Relaxed crystal structures

V2Mo2C3 (C2/m), relaxed in r2SCAN:
{"group": "C2/m", "cell": {"a": 9.755, "b": 2.971, "c": 5.173, "beta": 99.17}, "sites": [["V", "4i", 0.3721, 0, 0.1112], ["Mo", "4i", 0.128, 0, 0.3694], ["C", "2a", 0, 0, 0], ["C", "4i", 0.25, 0, 0.7588]]}

Ti5V2MnC8 (I4/mmm), relaxed in r2SCAN:
{"group": "I4/mmm", "cell": {"a": 6.019, "c": 8.492}, "sites": [["Mn", "2a", 0, 0, 0], ["Ti", "2b", 0, 0, 0.5], ["V", "4c", 0, 0.5, 0], ["Ti", "8f", 0.25, 0.25, 0.25], ["C", "4d", 0, 0.5, 0.25], ["C", "4e", 0, 0, 0.2476], ["C", "8h", 0.2464, 0.2464, 0]]}

Ti5V2FeC8 (I4/mmm), relaxed in r2SCAN:
{"group": "I4/mmm", "cell": {"a": 5.999, "c": 8.487}, "sites": [["Fe", "2a", 0, 0, 0], ["Ti", "2b", 0, 0, 0.5], ["V", "4c", 0, 0.5, 0], ["Ti", "8f", 0.25, 0.25, 0.25], ["C", "4d", 0, 0.5, 0.25], ["C", "4e", 0, 0, 0.2485], ["C", "8h", 0.2452, 0.2452, 0]]}

VAl4C4 (P21/m), relaxed in r2SCAN:
{"group": "P2_1/m", "cell": {"a": 5.733, "b": 3.248, "c": 10.599, "beta": 90.64}, "sites": [["V", "2e", 0.2253, 0.25, 0.0121], ["Al", "2e", 0.5785, 0.25, 0.1942], ["Al", "2e", 0.585, 0.25, 0.5891], ["Al", "2e", 0.9113, 0.25, 0.4137], ["Al", "2e", 0.9229, 0.25, 0.7965], ["C", "2e", 0.5819, 0.25, 0.3782], ["C", "2e", 0.5987, 0.25, 0.8859], ["C", "2e", 0.9156, 0.25, 0.1155], ["C", "2e", 0.9177, 0.25, 0.6166]]}

VMn6C3 (P63mc), relaxed in r2SCAN:
{"group": "P6_3mc", "cell": {"a": 7.091, "c": 4.573}, "sites": [["V", "2b", "1/3", "2/3", 0.818], ["Mn", "6c", 0.4539, 0.5461, 0.3257], ["Mn", "6c", 0.1263, 0.8737, 0.0022], ["C", "6c", 0.1888, 0.8112, 0.5858]]}

Mn7C3 (P63mc), relaxed in r2SCAN:
{"group": "P6_3mc", "cell": {"a": 7.013, "c": 4.616}, "sites": [["Mn", "2b", "1/3", "2/3", 0.818], ["Mn", "6c", 0.4567, 0.5433, 0.3278], ["Mn", "6c", 0.1242, 0.8758, 0.011], ["C", "6c", 0.1866, 0.8134, 0.6203]]}

VMn5C3 (P2/m), relaxed in r2SCAN:
{"group": "P2/m", "cell": {"a": 4.776, "b": 8.751, "c": 4.58, "beta": 89.38}, "sites": [["V", "2m", 0.3312, 0, 0.2621], ["Mn", "4o", 0.3194, 0.3356, 0.2768], ["Mn", "4o", 0.1753, 0.1675, 0.7745], ["Mn", "2n", 0.18, 0.5, 0.7789], ["C", "1a", 0, 0, 0], ["C", "2i", 0, 0.3332, 0], ["C", "2l", 0.5, 0.1671, 0.5], ["C", "1h", 0.5, 0.5, 0.5]]}

VMn2C2 (Cmcm), relaxed in r2SCAN:
{"group": "Cmcm", "cell": {"a": 2.903, "b": 9.301, "c": 7.161}, "sites": [["V", "4c", 0, 0.4057, 0.25], ["Mn", "8f", 0, 0.1398, 0.0718], ["C", "4b", 0, 0.5, 0], ["C", "4c", 0, 0.7595, 0.25]]}

VMn3Al2C2 (P63/mmc), relaxed in r2SCAN:
{"group": "P6_3/mmc", "cell": {"a": 5.751, "c": 12.884}, "sites": [["V", "4f", "1/3", "2/3", 0.0843], ["Mn", "12k", 0.8348, 0.6696, 0.0874], ["Al", "2d", "2/3", "1/3", 0.25], ["Al", "6h", 0.1646, 0.3292, 0.25], ["C", "2a", 0, 0, 0], ["C", "6g", 0.5, 0, 0]]}

VMn3Al2C2 (P63/mmc), relaxed in PBEsol:
{"group": "P6_3/mmc", "cell": {"a": 5.626, "c": 12.458}, "sites": [["V", "4f", "1/3", "2/3", 0.0886], ["Mn", "12k", 0.8353, 0.6706, 0.0823], ["Al", "2d", "2/3", "1/3", 0.25], ["Al", "6h", 0.1585, 0.317, 0.25], ["C", "2a", 0, 0, 0], ["C", "6g", 0.5, 0, 0]]}

VMn5C2 (P21/m), relaxed in r2SCAN:
{"group": "P2_1/m", "cell": {"a": 5.268, "b": 6.931, "c": 4.605, "beta": 88.73}, "sites": [["V", "2e", 0.0156, 0.25, 0.8502], ["Mn", "2e", 0.5398, 0.25, 0.6658], ["Mn", "4f", 0.1731, 0.0652, 0.3422], ["Mn", "4f", 0.6638, 0.0621, 0.1707], ["C", "2e", 0.8747, 0.25, 0.4198], ["C", "2e", 0.3553, 0.25, 0.0683]]}

VSi4C5 (I-4), relaxed in PBEsol:
{"group": "I-4", "cell": {"a": 6.941, "c": 4.418}, "sites": [["V", "2a", 0, 0, 0], ["Si", "8g", 0.1985, 0.3999, -0.0011], ["C", "2d", 0, 0.5, 0.75], ["C", "8g", 0.1028, 0.2052, 0.2592]]}

VMn4FeC2 (P-1), relaxed in r2SCAN:
{"group": "P-1", "cell": {"a": 4.664, "b": 5.167, "c": 6.941, "alpha": 89.9, "beta": 86.67, "gamma": 89.57}, "sites": [["V", "2i", 0.1668, 0.4565, 0.2585], ["Mn", "2i", 0.1733, 0.181, 0.9369], ["Mn", "2i", 0.1747, 0.1676, 0.5771], ["Mn", "2i", 0.3385, 0.6941, 0.5694], ["Mn", "2i", 0.3447, 0.6813, 0.9385], ["Fe", "2i", 0.3214, 0.9594, 0.2498], ["C", "2i", 0.0451, 0.8786, 0.7901], ["C", "2i", 0.4448, 0.3707, 0.7518]]}
